Relaxed surfaces of Nb4GaB (Cmcm)

Miller indices refer to the conventional cell with roughly a = 3.3 Å, b = 34.8 Å, c = 3.2 Å. A slab's termination, or an adsorbate's site, needn't be the most stable one. Unless it was free, the lattice is the bulk crystal's, which may come from another functional.

A (010) slab (2 B, 2 Ga and 8 Nb atoms), relaxed in RPBE with the first 5 atoms held:
12
Lattice="3.3162 0 0 0 3.3979 0 0 0 29.9497" pbc="T T F"
Nb 0.829 0 6.242
Nb 2.487 1.699 7.694
Nb 0.829 0 9.335
Nb 2.487 1.699 10.955
Ga 0.829 0 12.445
Nb 2.487 1.699 13.862
Nb 0.829 0 15.587
B 2.487 1.699 16.363
B 0.829 1.699 17.41
Nb 2.487 0 18.132
Nb 0.829 1.699 19.896
Ga 2.487 0 21.193

A (010) slab with O added as an adsorbate (8 B, 8 Ga, 32 Nb and 1 O atoms), relaxed in RPBE with the first 28 atoms held:
49
Lattice="0 6.7959 0 -6.6324 -3.3979 0 0 0 29.9497" pbc="T T F"
Ga -4.145 0 6.261
Ga -0.829 0 6.261
Ga -4.145 3.398 6.261
Ga -0.829 3.398 6.261
Nb -5.803 -1.699 7.559
Nb -5.803 1.699 7.559
Nb -2.487 1.699 7.559
Nb -2.487 5.097 7.559
Nb -4.145 0 9.32
Nb -0.829 0 9.32
Nb -4.145 3.398 9.32
Nb -0.829 3.398 9.32
B -5.803 -1.699 10.058
B -5.803 1.699 10.058
B -2.487 1.699 10.058
B -2.487 5.097 10.058
B -4.145 -1.699 11.087
B -4.145 1.699 11.087
B -0.829 1.699 11.087
B -0.829 5.097 11.087
Nb -5.803 0 11.857
Nb -2.487 0 11.857
Nb -5.803 3.398 11.857
Nb -2.487 3.398 11.857
Nb -4.145 -1.699 13.582
Nb -4.145 1.699 13.582
Nb -0.829 1.699 13.582
Nb -0.829 5.097 13.582
Ga -5.807 0.002 15.008
Ga -2.483 0.002 15.008
Ga -5.807 3.396 15.008
Ga -2.483 3.396 15.008
Nb -4.145 -1.699 16.479
Nb -4.145 1.699 16.491
Nb -0.839 1.699 16.505
Nb -0.819 5.097 16.505
Nb -5.821 0.015 18.117
Nb -2.47 0.014 18.116
Nb -5.821 3.383 18.117
Nb -2.47 3.384 18.117
Nb -4.146 -1.698 19.576
Nb -4.146 1.7 19.789
Nb -0.826 1.7 19.799
Nb -0.834 5.097 19.799
Nb -5.722 -0.161 21.282
Nb -2.573 -0.159 21.281
Nb -5.722 3.562 21.282
Nb -2.572 3.562 21.281
O -4.147 -1.696 21.844

A (010) slab with O added as an adsorbate (8 B, 8 Ga, 32 Nb and 1 O atoms), relaxed in RPBE with the first 28 atoms held:
49
Lattice="0 6.7959 0 -6.6324 -3.3979 0 0 0 29.9497" pbc="T T F"
Ga -4.145 0 6.261
Ga -0.829 0 6.261
Ga -4.145 3.398 6.261
Ga -0.829 3.398 6.261
Nb -5.803 -1.699 7.559
Nb -5.803 1.699 7.559
Nb -2.487 1.699 7.559
Nb -2.487 5.097 7.559
Nb -4.145 0 9.32
Nb -0.829 0 9.32
Nb -4.145 3.398 9.32
Nb -0.829 3.398 9.32
B -5.803 -1.699 10.058
B -5.803 1.699 10.058
B -2.487 1.699 10.058
B -2.487 5.097 10.058
B -4.145 -1.699 11.087
B -4.145 1.699 11.087
B -0.829 1.699 11.087
B -0.829 5.097 11.087
Nb -5.803 0 11.857
Nb -2.487 0 11.857
Nb -5.803 3.398 11.857
Nb -2.487 3.398 11.857
Nb -4.145 -1.699 13.582
Nb -4.145 1.699 13.582
Nb -0.829 1.699 13.582
Nb -0.829 5.097 13.582
Ga -5.802 0 15.011
Ga -2.487 0 15.008
Ga -5.803 3.398 15.008
Ga -2.489 3.398 15.011
Nb -4.145 -1.698 16.501
Nb -4.145 1.699 16.502
Nb -0.829 1.699 16.499
Nb -0.829 5.097 16.498
Nb -5.781 0 18.116
Nb -2.492 0 18.116
Nb -5.799 3.398 18.115
Nb -2.51 3.398 18.116
Nb -0.829 1.689 19.722
Nb -0.829 5.107 19.722
Nb -4.145 -1.7 19.784
Nb -4.145 1.7 19.786
Nb -5.797 -0.002 21.175
Nb -2.49 3.4 21.176
Nb -2.281 0 21.448
Nb -6.01 3.399 21.449
O -0.829 0 22.753
